Relaxed structures from a DFT study of these cases:
- Mg in place of one Ni atom 0.2 Å below the Al/Ni-terminated NiAl(110) surface
- Mg in place of one Ni atom 2.1 Å below the Al/Ni-terminated NiAl(110) surface
- Mg in place of one Ni atom 4.2 Å below the Al/Ni-terminated NiAl(110) surface

They can include metastable forms, forms that only their symmetry keeps from distorting, and reference structures, such as a clean host or a free molecule. Many lattices were held, and may come from another functional. Learned potentials proposed many of the starting structures, and made any amorphous part.

A slab (36 Al, 1 Mg and 35 Ni atoms), relaxed in rev-vdW-DF2 with the first 24 atoms held:
72
Lattice="8.6358 0 0 -2.8786 8.1419 0 0 0 23.7" pbc="T T F"
Ni 0 0 5.5
Al 6.237 0.678 5.5
Ni 3.838 1.357 5.5
Al 1.439 2.035 5.5
Ni -0.96 2.714 5.5
Al 5.277 3.392 5.5
Ni 2.879 4.071 5.5
Al 0.48 4.75 5.5
Ni -1.919 5.428 5.5
Al 4.318 6.106 5.5
Ni 1.919 6.785 5.5
Al -0.48 7.463 5.5
Al 4.318 0 7.535
Ni 1.919 0.678 7.535
Al -0.48 1.357 7.535
Ni 5.757 2.035 7.535
Al 3.358 2.714 7.535
Ni 0.959 3.392 7.535
Al -1.439 4.071 7.535
Ni 4.798 4.75 7.535
Al 2.399 5.428 7.535
Ni 0 6.106 7.535
Al -2.399 6.785 7.535
Ni 3.838 7.463 7.535
Ni 8.633 0 9.568
Al 6.236 0.679 9.557
Ni 3.834 1.357 9.559
Al 1.439 2.035 9.582
Ni -0.955 2.714 9.559
Al 5.278 3.392 9.557
Ni 2.881 4.071 9.568
Al 0.48 4.749 9.581
Ni -1.914 5.43 9.56
Al 4.318 6.106 9.556
Ni 1.913 6.783 9.56
Al -0.481 7.464 9.581
Al 4.315 0.002 11.589
Ni 1.922 0.676 11.641
Al -0.472 1.361 11.602
Ni 5.757 2.036 11.574
Al 3.35 2.71 11.601
Ni 0.956 3.395 11.641
Al -1.436 4.069 11.589
Ni 4.791 4.748 11.577
Al 2.395 5.426 11.597
Ni 0 6.107 11.644
Al -2.395 6.787 11.597
Ni 3.845 7.465 11.577
Ni 0.023 0.005 13.622
Al 6.253 0.691 13.593
Ni 3.817 1.338 13.614
Ni -0.938 2.733 13.615
Al 5.262 3.38 13.593
Ni 2.855 4.066 13.622
Ni 6.709 5.416 13.591
Al 4.318 6.106 13.61
Ni 1.926 6.798 13.591
Al 1.439 2.036 13.706
Al 0.472 4.788 13.712
Al -0.473 7.425 13.712
Ni 5.757 2.036 15.518
Ni 4.834 4.711 15.527
Ni 3.802 7.501 15.528
Ni 1.934 0.608 15.645
Ni 0.945 3.463 15.645
Al 4.367 0.075 15.715
Al 7.147 3.997 15.716
Al 2.515 5.421 15.709
Al 6.12 6.792 15.708
Al -0.476 1.362 15.765
Al 3.354 2.709 15.765
Mg 0 6.108 16.774

A slab (36 Al, 1 Mg and 35 Ni atoms), relaxed in rev-vdW-DF2 with the first 24 atoms held:
72
Lattice="8.6358 0 0 -2.8786 8.1419 0 0 0 23.7" pbc="T T F"
Ni 0 0 5.5
Al 6.237 0.678 5.5
Ni 3.838 1.357 5.5
Al 1.439 2.035 5.5
Ni -0.96 2.714 5.5
Al 5.277 3.392 5.5
Ni 2.879 4.071 5.5
Al 0.48 4.75 5.5
Ni -1.919 5.428 5.5
Al 4.318 6.106 5.5
Ni 1.919 6.785 5.5
Al -0.48 7.463 5.5
Al 4.318 0 7.535
Ni 1.919 0.678 7.535
Al -0.48 1.357 7.535
Ni 5.757 2.035 7.535
Al 3.358 2.714 7.535
Ni 0.959 3.392 7.535
Al -1.439 4.071 7.535
Ni 4.798 4.75 7.535
Al 2.399 5.428 7.535
Ni 0 6.106 7.535
Al -2.399 6.785 7.535
Ni 3.838 7.463 7.535
Ni 3.842 1.343 9.54
Ni 1.916 6.799 9.54
Ni 0 0 9.566
Al 6.241 0.682 9.565
Al 1.436 2.037 9.574
Ni -0.959 2.72 9.569
Al 5.278 3.394 9.575
Ni 2.879 4.071 9.563
Al 0.48 4.748 9.576
Ni 6.716 5.422 9.569
Al 4.321 6.105 9.574
Al -0.483 7.46 9.565
Al 4.318 0 11.615
Ni 1.926 0.657 11.597
Al -0.474 1.356 11.598
Ni 5.768 2.021 11.608
Al 3.374 2.674 11.551
Ni 0.978 3.401 11.647
Al -1.439 4.071 11.606
Ni 4.78 4.74 11.646
Al 2.384 5.468 11.551
Ni -0.01 6.121 11.609
Al 6.232 6.786 11.598
Ni 3.832 7.485 11.596
Ni 0.001 0 13.644
Ni 3.835 1.386 13.633
Al 1.392 1.935 13.647
Ni -0.919 2.676 13.641
Ni 6.677 5.466 13.641
Al 4.366 6.207 13.646
Ni 1.923 6.756 13.633
Al 6.225 0.672 13.668
Al 5.41 3.362 13.657
Al 0.348 4.779 13.658
Al -0.467 7.47 13.669
Mg 2.879 4.071 13.834
Ni 1.923 0.69 15.614
Ni 5.769 2.039 15.613
Ni 1.008 3.4 15.594
Ni 4.751 4.742 15.594
Ni -0.009 6.103 15.614
Ni 3.836 7.452 15.613
Al 4.319 0 15.772
Al 8.156 1.35 15.802
Al -1.439 4.071 15.79
Al -2.397 6.792 15.802
Al 3.4 2.628 16.079
Al 2.36 5.515 16.079

A slab (36 Al, 1 Mg and 35 Ni atoms), relaxed in rev-vdW-DF2 with the first 24 atoms held:
72
Lattice="8.6358 0 0 -2.8786 8.1419 0 0 0 23.7" pbc="T T F"
Ni 0 0 5.5
Al 6.237 0.678 5.5
Ni 3.838 1.357 5.5
Al 1.439 2.035 5.5
Ni -0.96 2.714 5.5
Al 5.277 3.392 5.5
Ni 2.879 4.071 5.5
Al 0.48 4.75 5.5
Ni -1.919 5.428 5.5
Al 4.318 6.106 5.5
Ni 1.919 6.785 5.5
Al -0.48 7.463 5.5
Al 4.318 0 7.535
Ni 1.919 0.678 7.535
Al -0.48 1.357 7.535
Ni 5.757 2.035 7.535
Al 3.358 2.714 7.535
Ni 0.959 3.392 7.535
Al -1.439 4.071 7.535
Ni 4.798 4.75 7.535
Al 2.399 5.428 7.535
Ni 0 6.106 7.535
Al -2.399 6.785 7.535
Ni 3.838 7.463 7.535
Al 5.303 3.33 9.508
Al 4.293 6.169 9.508
Ni -0.005 0.022 9.563
Al 6.237 0.678 9.605
Ni 3.844 1.335 9.563
Al 1.449 2.037 9.569
Ni -0.939 2.7 9.569
Ni 2.915 4.083 9.614
Al 0.48 4.749 9.571
Ni 6.681 5.416 9.614
Ni 1.899 6.799 9.569
Al -0.489 7.462 9.569
Al 4.324 0.003 11.628
Ni 1.919 0.679 11.63
Al 8.151 1.354 11.628
Al 3.321 2.607 11.629
Ni 1.008 3.364 11.626
Al -1.311 4.03 11.624
Al 2.271 5.469 11.624
Ni -0.048 6.135 11.625
Al -2.361 6.892 11.629
Ni 5.757 2.071 11.664
Mg 4.798 4.75 11.679
Ni 3.839 7.427 11.664
Ni 2.917 4.09 13.623
Ni 6.68 5.409 13.623
Ni -0.003 0.029 13.679
Al 6.238 0.679 13.708
Ni 3.844 1.328 13.679
Al 1.452 2.043 13.686
Ni -0.943 2.698 13.669
Al 0.481 4.75 13.675
Ni 1.904 6.801 13.669
Al -0.49 7.457 13.686
Al 5.306 3.312 13.833
Al 4.292 6.187 13.833
Ni 1.921 0.679 15.608
Ni 0.962 3.407 15.606
Ni 0.001 6.093 15.605
Ni 5.778 1.973 15.712
Ni 4.799 4.75 15.661
Ni 3.822 7.527 15.712
Al 3.351 2.716 15.821
Al -1.435 4.072 15.827
Al 2.397 5.428 15.827
Al -2.387 6.784 15.82
Al 1.416 8.128 15.849
Al -0.452 1.372 15.85
